Relaxed point defects in Ti4CN3 (R-3m)

Each is one defect in a periodic cell, named by the atoms that it adds and removes. Nearby atoms may have rearranged, and its site needn't be the most stable one. Unless it was free, the lattice is the bulk crystal's, which may come from another functional.

Cu in place of one Ti atom (C12CuN36Ti47), relaxed in r2SCAN:
96
Lattice="9.0236 5.2098 0 0 -10.4195 0 3.0079 -3.4732 -9.841" pbc="T T T"
C 4.511 -11.288 -9.837
C 9.025 -8.682 -9.84
C 10.526 -6.081 -9.838
C 3.01 -3.473 -9.828
C 6.015 -3.472 -9.839
C 9.022 -3.474 -9.837
C 10.531 -0.869 -9.837
Ti 3.007 -12.158 -8.6
Ti 4.517 -9.555 -8.617
Ti 7.524 -9.542 -8.617
Ti 3.011 -6.972 -8.636
Ti 6.008 -6.946 -8.615
Ti 9.001 -6.936 -8.637
Ti 4.511 -4.34 -8.602
Ti 7.513 -4.336 -8.617
Ti 10.521 -4.35 -8.61
Ti 6.037 -1.719 -8.63
Ti 9.032 -1.737 -8.617
Ti 10.533 0.867 -8.595
N 10.459 -7.776 -7.373
N 3.007 -5.287 -7.373
N 4.581 -2.565 -7.372
N 3.008 -10.424 -7.341
N 6.017 -10.42 -7.342
N 4.512 -7.815 -7.342
N 7.519 -7.814 -7.342
N 6.012 -5.207 -7.343
N 9.023 -5.209 -7.342
N 7.521 -2.605 -7.34
N 10.527 -2.606 -7.341
N 9.028 0.002 -7.342
Cu 3.008 -3.47 -6.403
Ti 3.008 -8.689 -6.132
Ti 6.015 -8.683 -6.127
Ti 4.487 -6.052 -6.133
Ti 7.515 -6.074 -6.134
Ti 10.536 -6.111 -6.125
Ti 5.982 -3.466 -6.127
Ti 9.023 -3.472 -6.118
Ti 4.502 -0.9 -6.127
Ti 7.526 -0.865 -6.132
Ti 10.55 -0.844 -6.127
Ti 9.057 1.747 -6.128
N 1.509 -9.553 -4.919
N 4.508 -9.552 -4.919
N 3.008 -6.944 -4.918
N 6.017 -6.942 -4.918
N 9.025 -6.949 -4.918
N 4.559 -4.369 -4.87
N 7.516 -4.344 -4.918
N 3.008 -1.684 -4.869
N 6.013 -1.738 -4.918
N 9.023 -1.732 -4.919
N 10.481 0.84 -4.87
N 7.523 0.866 -4.919
Ti 3.005 -10.364 -3.678
Ti 1.498 -7.8 -3.709
Ti 4.515 -7.798 -3.712
Ti 7.537 -7.825 -3.709
Ti 3.01 -5.177 -3.735
Ti 6.065 -5.235 -3.678
Ti 9.039 -5.218 -3.711
Ti 1.532 -2.623 -3.736
Ti 4.481 -2.62 -3.738
Ti 7.506 -2.616 -3.709
Ti 5.998 -0.006 -3.707
Ti 8.978 -0.032 -3.68
N 3.008 -8.666 -2.483
N 1.501 -6.076 -2.496
N 4.517 -6.073 -2.496
N 7.536 -6.085 -2.482
N 3.006 -3.473 -2.494
N 6.013 -3.478 -2.496
N 9.023 -3.476 -2.496
N 1.506 -0.866 -2.495
N 4.505 -0.867 -2.496
N 7.505 -0.878 -2.482
N 6.017 1.737 -2.497
N 9.026 1.732 -2.496
Ti 1.505 -9.547 -1.209
Ti 3.01 -6.95 -1.234
Ti 6.019 -6.947 -1.215
Ti 1.506 -4.345 -1.233
Ti 4.506 -4.34 -1.233
Ti 7.523 -4.345 -1.209
Ti 3.008 -1.738 -1.228
Ti 6.019 -1.732 -1.232
Ti 9.02 -1.738 -1.212
Ti 4.514 0.874 -1.218
Ti 7.516 0.861 -1.219
Ti 9.018 3.477 -1.222
C 4.521 -7.808 0
C 3.008 -5.208 0
C 1.504 -2.605 -0.001
C 4.501 -2.601 -0.004
C 9.023 -0.01 -0.001

Cu in place of one C atom (C11CuN36Ti48), relaxed in r2SCAN:
96
Lattice="9.0236 5.2098 0 0 -10.4195 0 3.0079 -3.4732 -9.841" pbc="T T T"
C 4.514 -11.288 -9.84
C 10.53 -6.077 -9.839
Cu 3.011 -3.471 -9.84
C 6.019 -3.473 -9.839
C 9.027 -3.473 -9.839
Ti 4.526 -9.539 -8.623
Ti 7.504 -9.541 -8.621
Ti 6.017 -6.966 -8.615
Ti 9.041 -6.954 -8.629
Ti 3.007 -6.927 -8.629
Ti 7.542 -4.336 -8.621
Ti 10.517 -4.329 -8.623
Ti 6.008 -1.744 -8.631
Ti 9.021 -1.747 -8.623
Ti 3.019 -12.005 -8.481
Ti 4.647 -4.418 -8.484
Ti 10.399 0.796 -8.481
N 3.009 -10.387 -7.325
N 6.018 -10.417 -7.337
N 4.517 -7.813 -7.341
N 7.523 -7.814 -7.342
N 10.52 -7.808 -7.334
N 3.011 -5.218 -7.333
N 6.047 -5.221 -7.327
N 9.027 -5.206 -7.347
N 4.522 -2.598 -7.336
N 7.524 -2.606 -7.34
N 10.528 -2.607 -7.34
N 8.999 -0.016 -7.327
Ti 3.003 -3.472 -6.15
Ti 3.025 -8.688 -6.14
Ti 6.025 -8.681 -6.119
Ti 4.501 -6.08 -6.118
Ti 7.517 -6.065 -6.144
Ti 10.504 -6.082 -6.121
Ti 9.024 -3.48 -6.118
Ti 6.003 -3.449 -6.115
Ti 4.528 -0.872 -6.118
Ti 7.535 -0.867 -6.144
Ti 10.551 -0.88 -6.119
Ti 9.025 1.745 -6.116
N 1.505 -9.55 -4.921
N 4.518 -9.549 -4.92
N 3.011 -6.954 -4.917
N 6.01 -6.952 -4.922
N 9.017 -6.94 -4.917
N 1.508 -4.34 -4.918
N 4.512 -4.341 -4.917
N 7.524 -4.34 -4.922
N 3.019 -1.74 -4.922
N 6.027 -1.728 -4.917
N 9.026 -1.726 -4.922
N 7.518 0.869 -4.919
Ti 3.012 -10.425 -3.724
Ti 1.486 -7.8 -3.72
Ti 4.502 -7.813 -3.695
Ti 7.509 -7.808 -3.721
Ti 3.013 -5.201 -3.721
Ti 6.033 -5.231 -3.724
Ti 9.033 -5.208 -3.689
Ti 1.532 -2.598 -3.718
Ti 4.52 -2.615 -3.695
Ti 7.536 -2.6 -3.721
Ti 6.011 0.001 -3.72
Ti 9.012 0.008 -3.699
N 3.038 -8.664 -2.513
N 1.508 -6.073 -2.5
N 4.513 -6.074 -2.499
N 7.515 -6.082 -2.503
N 3.009 -3.474 -2.492
N 5.99 -3.459 -2.512
N 9.026 -3.462 -2.506
N 1.516 -0.872 -2.505
N 4.513 -0.866 -2.497
N 7.52 -0.867 -2.498
N 6.019 1.737 -2.502
N 9.028 1.707 -2.514
Ti 1.638 -9.476 -1.359
Ti 7.39 -4.262 -1.355
Ti 9.018 3.325 -1.358
Ti 3.015 -6.933 -1.216
Ti 6.028 -6.936 -1.208
Ti 1.52 -4.351 -1.217
Ti 4.495 -4.344 -1.218
Ti 9.03 -1.753 -1.21
Ti 2.996 -1.726 -1.21
Ti 6.02 -1.714 -1.224
Ti 4.533 0.861 -1.218
Ti 7.51 0.859 -1.216
C 0.003 -5.208 0.001
C 3.009 -5.208 0
C 6.018 -5.207 0
C 1.506 -2.603 0
C 4.514 -2.603 0.001
C 4.514 2.606 0.001
C 7.523 2.608 0.001

Cu in place of one N atom (C12CuN35Ti48), relaxed in r2SCAN:
96
Lattice="9.0236 5.2098 0 0 -10.4195 0 3.0079 -3.4732 -9.841" pbc="T T T"
C 4.511 -11.287 -9.836
C 6.016 -8.688 -9.837
C 9.057 -8.7 -9.816
C 4.506 -6.075 -9.835
C 7.524 -6.075 -9.837
C 10.526 -6.082 -9.836
C 3.01 -3.473 -9.839
C 9.02 -3.473 -9.838
C 11.999 -3.492 -9.816
C 6.015 -3.436 -9.815
C 7.521 -0.865 -9.838
C 10.53 -0.87 -9.837
Ti 6.012 -6.948 -8.654
Ti 3.008 -12.159 -8.612
Ti 4.519 -9.561 -8.603
Ti 7.514 -9.557 -8.603
Ti 3.002 -6.949 -8.6
Ti 9.019 -6.933 -8.601
Ti 4.498 -4.341 -8.602
Ti 7.53 -4.339 -8.603
Ti 10.522 -4.347 -8.621
Ti 6.026 -1.725 -8.618
Ti 9.027 -1.738 -8.612
Ti 10.536 0.867 -8.621
N 3.005 -10.42 -7.345
N 6.017 -10.416 -7.345
N 4.517 -7.816 -7.345
N 7.516 -7.815 -7.345
N 10.534 -7.817 -7.347
N 3.008 -5.207 -7.345
N 6.017 -5.211 -7.343
N 9.022 -5.208 -7.346
N 4.507 -2.603 -7.347
N 7.523 -2.602 -7.348
N 10.521 -2.607 -7.346
N 9.025 -0.004 -7.344
Ti 2.996 -8.685 -6.123
Ti 6.017 -8.673 -6.147
Ti 4.524 -6.076 -6.145
Ti 7.512 -6.084 -6.123
Ti 10.531 -6.079 -6.148
Ti 3.01 -3.472 -6.103
Ti 6.013 -3.467 -6.146
Ti 9.02 -3.476 -6.146
Ti 4.506 -0.867 -6.146
Ti 7.515 -0.865 -6.124
Ti 10.529 -0.862 -6.149
Ti 9.038 1.727 -6.145
N 4.515 -9.55 -4.924
N 3.008 -6.99 -4.95
N 6.013 -6.95 -4.921
N 8.985 -6.927 -4.949
N 4.523 -4.347 -4.936
N 7.52 -4.339 -4.924
N 10.525 -4.342 -4.922
N 3.007 -1.724 -4.937
N 6.054 -1.715 -4.948
N 9.027 -1.739 -4.924
N 7.518 0.873 -4.924
N 10.518 0.861 -4.933
Ti 3.001 -5.351 -3.806
Ti 1.379 -2.533 -3.802
Ti 4.636 -2.534 -3.806
Ti 3.009 -10.441 -3.708
Ti 1.494 -7.811 -3.699
Ti 4.524 -7.806 -3.703
Ti 7.516 -7.826 -3.705
Ti 6.003 -5.202 -3.713
Ti 9.04 -5.2 -3.708
Ti 7.52 -2.622 -3.701
Ti 6.007 0 -3.701
Ti 9.038 0.011 -3.708
N 3.009 -8.681 -2.504
N 1.49 -6.095 -2.49
N 4.527 -6.094 -2.491
N 7.522 -6.079 -2.505
Cu 3.008 -3.473 -2.453
N 6.037 -3.478 -2.49
N 9.023 -3.475 -2.493
N 7.518 -0.87 -2.504
N 1.496 -0.847 -2.489
N 4.517 -0.847 -2.49
N 6.016 1.737 -2.495
N 9.001 1.732 -2.491
Ti 1.488 -9.537 -1.223
Ti 6.016 -6.969 -1.221
Ti 3.006 -6.923 -1.218
Ti 4.652 -4.423 -1.152
Ti 7.54 -4.336 -1.223
Ti 9.017 -1.752 -1.226
Ti 5.997 -1.746 -1.22
Ti 4.526 0.884 -1.227
Ti 7.5 0.875 -1.225
Ti 9.043 3.459 -1.217
Ti 1.366 -4.422 -1.148
Ti 3.012 -1.577 -1.147

Pt in place of one Ti atom (C12N36PtTi47), relaxed in r2SCAN:
96
Lattice="9.0236 5.2098 0 0 -10.4195 0 3.0079 -3.4732 -9.841" pbc="T T T"
C 3.005 -13.888 -9.834
C 4.508 -11.292 -9.833
C 3.016 -8.678 -9.835
C 9.016 -8.679 -9.836
C 10.533 -6.079 -9.833
C 6.015 -3.481 -9.836
C 9.026 -3.467 -9.832
C 7.523 -0.873 -9.832
C 10.521 -0.87 -9.833
Pt 6.019 -6.946 -9.06
Ti 3.008 -12.157 -8.611
Ti 4.528 -9.541 -8.614
Ti 7.505 -9.541 -8.615
Ti 3.024 -6.937 -8.613
Ti 9.007 -6.94 -8.613
Ti 4.512 -4.36 -8.612
Ti 7.518 -4.36 -8.613
Ti 10.535 -4.338 -8.618
Ti 6.016 -1.745 -8.618
Ti 9.024 -1.736 -8.613
Ti 10.521 0.872 -8.616
N 3 -10.421 -7.34
N 6.015 -10.407 -7.343
N 10.534 -7.818 -7.34
N 3.019 -5.217 -7.344
N 9.013 -5.216 -7.344
N 4.512 -2.597 -7.339
N 7.519 -2.597 -7.339
N 10.52 -2.609 -7.339
N 9.028 -0.005 -7.339
N 4.447 -7.852 -7.221
N 7.586 -7.853 -7.222
N 6.019 -5.136 -7.222
Ti 2.973 -8.703 -6.118
Ti 6.017 -8.652 -6.129
Ti 4.539 -6.091 -6.139
Ti 7.493 -6.095 -6.137
Ti 10.512 -6.09 -6.126
Ti 3.024 -3.484 -6.132
Ti 9.007 -3.483 -6.116
Ti 6.012 -3.431 -6.121
Ti 4.505 -0.85 -6.126
Ti 10.546 -0.874 -6.126
Ti 7.519 -0.85 -6.125
Ti 9.061 1.715 -6.121
N 4.509 -9.552 -4.911
N 3.005 -6.951 -4.909
N 6.015 -6.947 -4.91
N 9.025 -6.948 -4.908
N 10.512 -4.351 -4.912
N 1.519 -4.349 -4.911
N 4.512 -4.337 -4.91
N 7.519 -4.337 -4.91
N 3.008 -1.738 -4.919
N 6.018 -1.719 -4.911
N 9.024 -1.737 -4.92
N 7.524 0.867 -4.91
Ti 2.996 -10.405 -3.714
Ti 1.489 -7.824 -3.706
Ti 4.517 -7.817 -3.713
Ti 7.518 -7.822 -3.712
Ti 3 -5.207 -3.709
Ti 6.031 -5.215 -3.722
Ti 9.035 -5.199 -3.707
Ti 1.513 -2.613 -3.707
Ti 4.515 -2.593 -3.707
Ti 7.521 -2.599 -3.704
Ti 6.011 -0.003 -3.709
Ti 9.021 -0.011 -3.716
N 3.006 -8.678 -2.488
N 1.497 -6.078 -2.498
N 4.524 -6.077 -2.5
N 7.522 -6.084 -2.487
N 3.012 -3.474 -2.494
N 6.018 -3.48 -2.5
N 9.02 -3.474 -2.489
N 1.508 -0.864 -2.498
N 4.504 -0.858 -2.499
N 7.516 -0.867 -2.486
N 6.016 1.74 -2.491
N 9.023 1.726 -2.5
Ti 4.541 -4.359 -1.251
Ti 1.496 -9.554 -1.214
Ti 3.008 -6.968 -1.238
Ti 6.011 -6.951 -1.216
Ti 1.474 -4.359 -1.243
Ti 7.52 -4.335 -1.22
Ti 3.007 -1.701 -1.249
Ti 6.032 -1.725 -1.231
Ti 9.029 -1.741 -1.221
Ti 4.518 0.867 -1.222
Ti 7.518 0.876 -1.222
Ti 9.005 3.484 -1.236
C 3.008 -5.322 -0.053
C 1.409 -2.551 -0.055
C 4.609 -2.547 -0.053

Pt in place of one C atom (C11N36PtTi48), relaxed in r2SCAN:
96
Lattice="9.0236 5.2098 0 0 -10.4195 0 3.0079 -3.4732 -9.841" pbc="T T T"
C 10.518 -6.063 -9.84
C 9.024 -3.474 -9.84
Ti 4.529 -9.525 -8.622
Ti 7.488 -9.547 -8.622
Ti 6.023 -6.979 -8.614
Ti 9.035 -6.954 -8.628
Ti 3.004 -6.931 -8.634
Ti 7.554 -4.34 -8.617
Ti 10.508 -4.316 -8.619
Ti 9.008 -1.76 -8.621
Ti 6.007 -1.743 -8.634
Ti 3.019 -11.953 -8.453
Ti 4.691 -4.446 -8.462
Ti 10.351 0.767 -8.456
N 3.007 -10.367 -7.315
N 6.012 -10.417 -7.334
N 4.516 -7.812 -7.339
N 7.52 -7.818 -7.339
N 10.511 -7.804 -7.328
N 3.008 -5.227 -7.326
N 6.062 -5.232 -7.318
N 9.027 -5.207 -7.347
N 4.526 -2.595 -7.33
N 7.521 -2.61 -7.337
N 10.524 -2.605 -7.336
N 8.979 -0.027 -7.316
Ti 2.999 -3.469 -6.161
Ti 3.025 -8.689 -6.143
Ti 6.026 -8.681 -6.117
Ti 4.501 -6.087 -6.11
Ti 7.518 -6.061 -6.145
Ti 10.489 -6.074 -6.113
Ti 9.021 -3.488 -6.117
Ti 6.006 -3.445 -6.108
Ti 4.532 -0.868 -6.108
Ti 7.533 -0.871 -6.146
Ti 10.547 -0.89 -6.111
Ti 9.015 1.746 -6.108
N 1.503 -9.545 -4.919
N 4.519 -9.543 -4.921
N 3.012 -6.951 -4.917
N 6.013 -6.954 -4.925
N 9.018 -6.944 -4.914
N 1.505 -4.347 -4.922
N 4.508 -4.341 -4.921
N 7.524 -4.342 -4.92
N 3.013 -1.739 -4.927
N 6.018 -1.729 -4.916
N 9.02 -1.732 -4.924
N 7.513 0.86 -4.92
Ti 3.016 -10.429 -3.733
Ti 1.485 -7.793 -3.73
Ti 4.498 -7.812 -3.695
Ti 7.5 -7.815 -3.733
Ti 3.011 -5.195 -3.724
Ti 6.025 -5.238 -3.732
Ti 9.033 -5.213 -3.68
Ti 1.542 -2.608 -3.727
Ti 4.513 -2.622 -3.696
Ti 7.53 -2.596 -3.731
Ti 6.006 -0.002 -3.724
Ti 9.006 0.006 -3.698
N 3.053 -8.656 -2.525
N 1.507 -6.078 -2.505
N 4.511 -6.073 -2.504
N 7.505 -6.088 -2.511
N 3.004 -3.476 -2.494
N 5.969 -3.451 -2.523
N 9.024 -3.456 -2.515
N 1.52 -0.879 -2.513
N 4.512 -0.865 -2.502
N 7.515 -0.871 -2.502
N 6.019 1.734 -2.507
N 9.025 1.684 -2.526
Ti 1.681 -9.45 -1.385
Ti 7.341 -4.237 -1.379
Ti 9.012 3.27 -1.388
Ti 3.023 -6.923 -1.22
Ti 6.025 -6.94 -1.207
Ti 1.523 -4.367 -1.222
Ti 4.478 -4.343 -1.224
Ti 9.027 -1.752 -1.207
Ti 2.996 -1.729 -1.213
Ti 6.008 -1.704 -1.227
Ti 7.502 0.842 -1.219
Ti 4.543 0.864 -1.219
C 1.513 -7.801 0
C 0 -5.21 0
C 3.008 -5.209 -0.001
C 5.998 -5.208 -0.001
C 1.514 -2.62 -0.001
C 4.512 -2.605 0
Pt 0 0 0
C 3.025 -0.002 0.001
C 4.512 2.605 0
C 7.511 2.591 0

Pt in place of one N atom (C12N35PtTi48), relaxed in r2SCAN:
96
Lattice="9.0236 5.2098 0 0 -10.4195 0 3.0079 -3.4732 -9.841" pbc="T T T"
C 4.512 -11.284 -9.832
C 6.019 -8.692 -9.822
C 9.075 -8.708 -9.801
C 4.504 -6.07 -9.819
C 7.531 -6.07 -9.821
C 10.528 -6.082 -9.833
C 3.015 -3.471 -9.836
C 9.021 -3.471 -9.834
C 11.987 -3.5 -9.8
C 6.017 -3.416 -9.799
C 7.526 -0.862 -9.833
C 10.533 -0.87 -9.833
Ti 3.01 -12.161 -8.613
Ti 4.518 -9.57 -8.593
Ti 7.522 -9.562 -8.593
Ti 2.995 -6.948 -8.59
Ti 6.013 -6.946 -8.641
Ti 9.029 -6.928 -8.591
Ti 4.49 -4.329 -8.591
Ti 7.538 -4.328 -8.591
Ti 10.519 -4.35 -8.616
Ti 6.03 -1.716 -8.613
Ti 9.032 -1.737 -8.612
Ti 10.547 0.868 -8.616
N 3.005 -10.425 -7.345
N 6.023 -10.406 -7.343
N 4.519 -7.819 -7.343
N 7.517 -7.815 -7.343
N 10.536 -7.815 -7.345
N 3.015 -5.212 -7.341
N 6.015 -5.206 -7.342
N 9.018 -5.205 -7.344
N 4.512 -2.596 -7.346
N 7.53 -2.596 -7.348
N 10.52 -2.612 -7.347
N 9.034 -0.002 -7.345
Ti 4.534 -6.08 -6.155
Ti 10.534 -6.069 -6.16
Ti 6.025 -3.471 -6.157
Ti 9.024 -3.475 -6.152
Ti 4.512 -0.86 -6.159
Ti 10.524 -0.866 -6.162
Ti 9.03 1.726 -6.155
Ti 3 -8.68 -6.117
Ti 6.019 -8.669 -6.148
Ti 7.516 -6.086 -6.116
Ti 3.012 -3.472 -6.095
Ti 7.516 -0.867 -6.12
N 3.01 -7.015 -4.965
N 8.966 -6.912 -4.965
N 6.08 -1.7 -4.964
N 4.52 -9.556 -4.928
N 6.01 -6.948 -4.924
N 4.535 -4.351 -4.948
N 7.52 -4.33 -4.927
N 10.525 -4.347 -4.926
N 3.01 -1.71 -4.948
N 9.036 -1.738 -4.928
N 7.524 0.878 -4.928
N 10.51 0.857 -4.945
Ti 3.003 -5.414 -3.842
Ti 1.327 -2.501 -3.838
Ti 4.693 -2.501 -3.843
Ti 3.011 -10.449 -3.701
Ti 1.489 -7.828 -3.7
Ti 4.536 -7.821 -3.706
Ti 7.5 -7.822 -3.706
Ti 5.996 -5.196 -3.709
Ti 9.03 -5.184 -3.708
Ti 7.539 -2.616 -3.701
Ti 6.022 0.018 -3.702
Ti 9.051 0.016 -3.7
N 3.011 -8.683 -2.505
N 1.489 -6.105 -2.489
N 4.534 -6.103 -2.489
N 7.522 -6.076 -2.506
Pt 3.011 -3.471 -2.497
N 6.05 -3.475 -2.489
N 9.025 -3.473 -2.488
N 7.523 -0.867 -2.503
N 1.491 -0.838 -2.489
N 4.527 -0.836 -2.489
N 6.019 1.738 -2.488
N 8.993 1.737 -2.49
Ti 1.486 -9.526 -1.218
Ti 6.025 -6.976 -1.218
Ti 3.009 -6.921 -1.221
Ti 7.552 -4.336 -1.218
Ti 9.013 -1.759 -1.222
Ti 5.999 -1.744 -1.221
Ti 4.533 0.895 -1.224
Ti 7.494 0.874 -1.223
Ti 9.046 3.461 -1.216
Ti 1.338 -4.438 -1.105
Ti 4.685 -4.439 -1.11
Ti 3.015 -1.54 -1.102

W in place of one Ti atom (C12N36Ti47W), relaxed in r2SCAN:
96
Lattice="9.0236 5.2098 0 0 -10.4195 0 3.0079 -3.4732 -9.841" pbc="T T T"
C 4.51 -11.287 -9.839
C 3.007 -8.683 -9.839
C 9.024 -8.684 -9.839
C 10.528 -6.08 -9.839
C 3.009 -3.471 -9.84
C 6.016 -3.472 -9.839
C 9.022 -3.471 -9.839
C 7.522 -0.868 -9.839
C 10.527 -0.871 -9.839
W 6.014 -6.942 -8.715
Ti 3.008 -12.156 -8.619
Ti 4.502 -9.556 -8.609
Ti 7.529 -9.555 -8.612
Ti 2.999 -6.951 -8.612
Ti 9.032 -6.951 -8.611
Ti 4.512 -4.33 -8.612
Ti 7.517 -4.332 -8.611
Ti 10.526 -4.343 -8.616
Ti 6.015 -1.735 -8.617
Ti 9.024 -1.737 -8.619
Ti 10.529 0.869 -8.62
N 3.008 -10.419 -7.348
N 6.016 -10.413 -7.346
N 4.51 -7.817 -7.341
N 7.521 -7.816 -7.341
N 10.527 -7.815 -7.346
N 3.014 -5.213 -7.344
N 6.017 -5.207 -7.341
N 9.018 -5.213 -7.346
N 4.511 -2.605 -7.346
N 7.521 -2.605 -7.347
N 10.528 -2.604 -7.348
N 9.022 -0.001 -7.346
Ti 2.997 -8.683 -6.119
Ti 6.016 -8.686 -6.118
Ti 4.515 -6.08 -6.121
Ti 7.526 -6.08 -6.118
Ti 10.53 -6.075 -6.133
Ti 3.009 -3.475 -6.131
Ti 6.018 -3.468 -6.123
Ti 9.023 -3.474 -6.13
Ti 4.51 -0.865 -6.133
Ti 7.513 -0.868 -6.129
Ti 10.525 -0.868 -6.132
Ti 9.032 1.727 -6.12
N 1.504 -9.551 -4.919
N 4.512 -9.552 -4.919
N 3.008 -6.945 -4.92
N 6.016 -6.947 -4.922
N 9.024 -6.945 -4.92
N 1.505 -4.34 -4.922
N 4.51 -4.341 -4.921
N 7.52 -4.342 -4.918
N 3.008 -1.738 -4.92
N 6.016 -1.739 -4.92
N 9.023 -1.737 -4.917
N 7.519 0.867 -4.919
Ti 3.011 -10.42 -3.717
Ti 1.509 -7.816 -3.707
Ti 4.517 -7.813 -3.71
Ti 7.512 -7.812 -3.711
Ti 3.001 -5.208 -3.717
Ti 6.012 -5.212 -3.719
Ti 9.028 -5.204 -3.711
Ti 1.497 -2.603 -3.715
Ti 4.515 -2.607 -3.715
Ti 7.521 -2.608 -3.707
Ti 6.019 -0.005 -3.71
Ti 9.024 0.005 -3.718
N 3.007 -8.678 -2.494
N 1.499 -6.078 -2.498
N 4.515 -6.077 -2.498
N 7.525 -6.08 -2.494
N 3.008 -3.472 -2.499
N 6.018 -3.476 -2.499
N 9.024 -3.472 -2.492
N 1.507 -0.864 -2.499
N 4.509 -0.865 -2.499
N 7.515 -0.871 -2.493
N 6.016 1.735 -2.491
N 9.022 1.733 -2.499
Ti 1.502 -9.547 -1.22
Ti 3.009 -6.925 -1.206
Ti 6.022 -6.949 -1.221
Ti 1.498 -4.348 -1.229
Ti 4.524 -4.348 -1.232
Ti 7.524 -4.346 -1.222
Ti 3.008 -1.728 -1.231
Ti 5.995 -1.747 -1.203
Ti 9.018 -1.739 -1.223
Ti 4.51 0.875 -1.223
Ti 7.515 0.866 -1.223
Ti 9.044 3.46 -1.206
C 3.008 -5.214 -0.007
C 1.498 -2.602 -0.009
C 4.517 -2.602 -0.009

W in place of one C atom (C11N36Ti48W), relaxed in r2SCAN:
96
Lattice="9.0236 5.2098 0 0 -10.4195 0 3.0079 -3.4732 -9.841" pbc="T T T"
C 9.036 -8.68 -9.837
C 4.52 -6.145 -9.828
C 10.473 -6.039 -9.826
C 10.536 -0.859 -9.837
W 3.747 -3.038 -9.628
Ti 4.51 -9.559 -8.616
Ti 7.525 -9.57 -8.629
Ti 2.986 -6.991 -8.626
Ti 6.044 -7.044 -8.621
Ti 8.97 -6.946 -8.624
Ti 7.508 -4.341 -8.613
Ti 10.461 -4.267 -8.625
Ti 6.022 -1.734 -8.61
Ti 9.012 -1.723 -8.629
Ti 10.513 0.861 -8.581
Ti 4.613 -4.709 -8.356
Ti 2.739 -11.887 -8.344
N 6.01 -10.428 -7.351
N 4.458 -2.64 -7.379
N 7.505 -2.607 -7.355
N 9.024 0.004 -7.351
N 2.992 -10.299 -7.271
N 4.52 -7.839 -7.336
N 7.52 -7.834 -7.338
N 10.467 -7.8 -7.296
N 2.999 -5.267 -7.294
N 6.109 -5.28 -7.266
N 9.004 -5.192 -7.338
N 10.51 -2.593 -7.345
Ti 3.019 -8.673 -6.133
Ti 6.023 -8.712 -6.135
Ti 7.532 -6.073 -6.119
Ti 10.475 -6.053 -6.053
Ti 3.019 -3.467 -6.116
Ti 6.014 -3.467 -6.107
Ti 8.998 -3.455 -6.138
Ti 4.518 -0.865 -6.119
Ti 7.518 -0.873 -6.142
Ti 10.532 -0.87 -6.149
Ti 9.023 1.743 -6.13
Ti 4.515 -6.125 -6.045
N 4.542 -9.538 -4.934
N 6.045 -6.96 -4.909
N 9.009 -6.975 -4.913
N 3.018 -6.931 -4.919
N 4.514 -4.349 -4.907
N 7.504 -4.334 -4.927
N 10.523 -4.311 -4.932
N 3.006 -1.754 -4.932
N 6.017 -1.736 -4.926
N 9.001 -1.716 -4.937
N 7.521 0.862 -4.913
N 10.521 0.862 -4.916
Ti 3.085 -10.454 -3.794
Ti 1.505 -7.729 -3.798
Ti 8.983 -5.233 -3.775
Ti 4.532 -7.807 -3.696
Ti 7.527 -7.813 -3.7
Ti 3.013 -5.193 -3.706
Ti 6.025 -5.204 -3.697
Ti 1.513 -2.598 -3.7
Ti 4.5 -2.613 -3.72
Ti 7.522 -2.614 -3.71
Ti 6.013 -0.012 -3.72
Ti 9.008 -0.009 -3.706
N 3.114 -8.621 -2.588
N 9.001 -3.435 -2.598
N 1.524 -0.903 -2.594
N 1.495 -6.081 -2.504
N 4.517 -6.077 -2.49
N 7.527 -6.075 -2.49
N 3.01 -3.479 -2.488
N 6.02 -3.474 -2.488
N 4.504 -0.873 -2.504
N 7.512 -0.866 -2.498
N 6.023 1.733 -2.496
N 9.027 1.739 -2.489
Ti 1.587 -9.508 -1.778
Ti 3.013 -6.94 -1.23
Ti 6.031 -6.936 -1.211
Ti 1.494 -4.356 -1.231
Ti 4.51 -4.358 -1.226
Ti 7.508 -4.338 -1.24
Ti 3 -1.754 -1.201
Ti 6.006 -1.737 -1.233
Ti 9.008 -1.737 -1.197
Ti 4.521 0.869 -1.228
Ti 7.504 0.875 -1.226
Ti 9.02 3.458 -1.24
C 1.438 -7.892 -0.003
C 4.5 -7.822 -0.011
C 3.004 -5.247 -0.008
C 4.495 -2.613 -0.004
C 2.907 -0.018 -0.005
C 5.98 0.013 -0.009
C 9.008 -0.011 -0.005
